Relaxed surfaces of W4O20Na15 (P-1)

Miller indices refer to the conventional cell with roughly a = 7.1 Å, b = 8.5 Å, c = 17.7 Å, alpha = 115.2°, beta = 90.0°, gamma = 90.1°. A slab's termination, or an adsorbate's site, needn't be the most stable one. Unless it was free, the lattice is the bulk crystal's, which may come from another functional.

A (01-2) slab with H added as an adsorbate (1 H, 30 Na, 40 O and 8 W atoms, net moment 1 μB), relaxed in r2SCAN+U with the first 23 atoms held:
79
Lattice="7.1197 0 0 0.0414 18.5601 0 0 0 21.3998" pbc="T T F"
Na 2.208 1.227 6.081
Na 2.216 5.918 6.138
Na 2.358 15.135 6.15
Na 2.328 10.559 6.21
O 2.038 17.392 6.247
O 2.035 8.339 6.355
O 2.858 3.426 6.542
O 0.199 0.646 6.731
O 2.575 12.757 6.688
O 0.238 6.553 6.847
O 0.254 10.221 6.924
O 0.293 15.521 6.898
Na 0.219 12.838 7.057
W 0.403 17.412 7.176
W 0.395 8.355 7.278
Na 5.326 1.3 7.458
O 5.642 17.408 7.488
Na 5.375 5.924 7.597
O 5.635 8.341 7.607
Na 5.31 10.598 7.64
O 4.97 3.58 7.671
Na 5.399 15.163 7.785
O 5.029 12.848 7.907
Na 3.403 17.548 8.151
Na 3.381 8.375 8.294
W 3.054 3.635 8.358
O 3.19 5.489 8.398
W 3.201 12.93 8.387
O 3.275 14.783 8.516
O 3.229 1.576 8.557
O 3.264 10.884 8.762
O 1.305 3.589 8.896
O 1.027 17.52 8.875
Na 0.905 1.341 8.953
Na 1.035 5.902 8.971
O 1.018 8.313 8.98
O 1.413 12.909 9.096
Na 1.138 15.18 9.122
Na 0.965 10.678 9.312
Na 6.134 3.582 9.664
O 5.658 1.366 9.831
Na 5.998 17.651 9.803
Na 6.016 8.36 9.947
O 6.051 5.946 9.952
O 5.779 10.678 10.013
Na 6.185 12.937 9.967
O 6.101 15.31 10.063
O 3.818 3.431 10.207
W 3.87 1.288 10.536
O 3.857 12.671 10.469
O 3.862 18.006 10.46
O 3.87 8.83 10.583
Na 3.697 5.926 10.67
W 4.094 10.686 10.678
Na 3.73 15.276 10.786
O 2.046 1.414 11.025
Na 1.722 17.668 11.139
Na 1.707 8.293 11.231
Na 1.76 3.659 11.287
O 1.443 5.91 11.304
O 1.981 10.682 11.292
Na 1.744 13.028 11.405
O 1.484 15.436 11.44
W 6.686 5.909 11.651
W 6.725 15.427 11.76
Na 6.857 1.415 11.873
O 6.823 4.046 12.012
O 6.829 17.319 12.034
O 6.865 7.708 12.085
O 4.501 1.512 12.245
O 6.904 13.638 12.219
H 1.96 10.64 12.251
O 4.413 10.825 12.442
O 5.048 5.935 12.578
Na 4.752 3.71 12.73
O 5.092 15.443 12.693
Na 4.897 8.367 12.801
Na 4.758 17.695 12.779
Na 4.909 13.055 12.883

A (01-2) slab (30 Na, 40 O and 8 W atoms, net moment 2 μB), relaxed in r2SCAN+U with the first 23 atoms held:
78
Lattice="7.1197 0 0 0.0414 18.5601 0 0 0 21.3998" pbc="T T F"
Na 2.208 1.227 6.081
Na 2.216 5.918 6.138
Na 2.358 15.135 6.15
Na 2.328 10.559 6.21
O 2.038 17.392 6.247
O 2.035 8.339 6.355
O 2.858 3.426 6.542
O 0.199 0.646 6.731
O 2.575 12.757 6.688
O 0.238 6.553 6.847
O 0.254 10.221 6.924
O 0.293 15.521 6.898
Na 0.219 12.838 7.057
W 0.403 17.412 7.176
W 0.395 8.355 7.278
Na 5.326 1.3 7.458
O 5.642 17.408 7.488
Na 5.375 5.924 7.597
O 5.635 8.341 7.607
Na 5.31 10.598 7.64
O 4.97 3.58 7.671
Na 5.399 15.163 7.785
O 5.029 12.848 7.907
Na 3.401 17.549 8.146
Na 3.381 8.316 8.268
W 3.052 3.637 8.358
O 3.188 5.494 8.394
W 3.206 12.976 8.396
O 3.258 14.817 8.476
O 3.223 1.578 8.553
O 3.253 10.836 8.728
O 1.303 3.594 8.897
O 1.025 17.518 8.876
Na 0.901 1.343 8.953
Na 1.036 5.909 8.982
O 1.019 8.321 8.982
O 1.417 12.899 9.1
Na 1.118 15.175 9.126
Na 0.932 10.684 9.258
Na 6.128 3.581 9.665
O 5.649 1.364 9.831
Na 5.992 17.649 9.803
O 6.047 5.941 9.948
Na 6.029 8.352 9.947
O 5.765 10.669 10.029
Na 6.168 12.921 9.976
O 6.085 15.306 10.053
O 3.813 3.429 10.205
O 3.843 12.683 10.381
W 3.86 1.284 10.534
O 3.879 8.773 10.541
O 3.851 18.003 10.457
W 4.021 10.63 10.58
Na 3.684 5.952 10.667
Na 3.709 15.272 10.786
O 2.037 1.414 11.023
Na 1.71 17.659 11.143
O 2.086 10.683 11.243
Na 1.757 3.666 11.29
O 1.432 5.922 11.322
Na 1.69 8.337 11.32
O 1.466 15.415 11.442
Na 1.739 12.962 11.469
W 6.672 5.908 11.652
W 6.706 15.41 11.754
Na 6.848 1.424 11.873
O 6.813 4.042 12.006
O 6.816 17.302 12.031
O 6.829 7.71 12.082
O 4.492 1.506 12.243
O 6.867 13.615 12.197
O 4.212 10.836 12.392
O 5.032 5.922 12.575
Na 4.74 3.703 12.725
O 5.071 15.431 12.684
Na 4.854 8.352 12.791
Na 4.75 17.686 12.778
Na 4.861 13.033 12.853
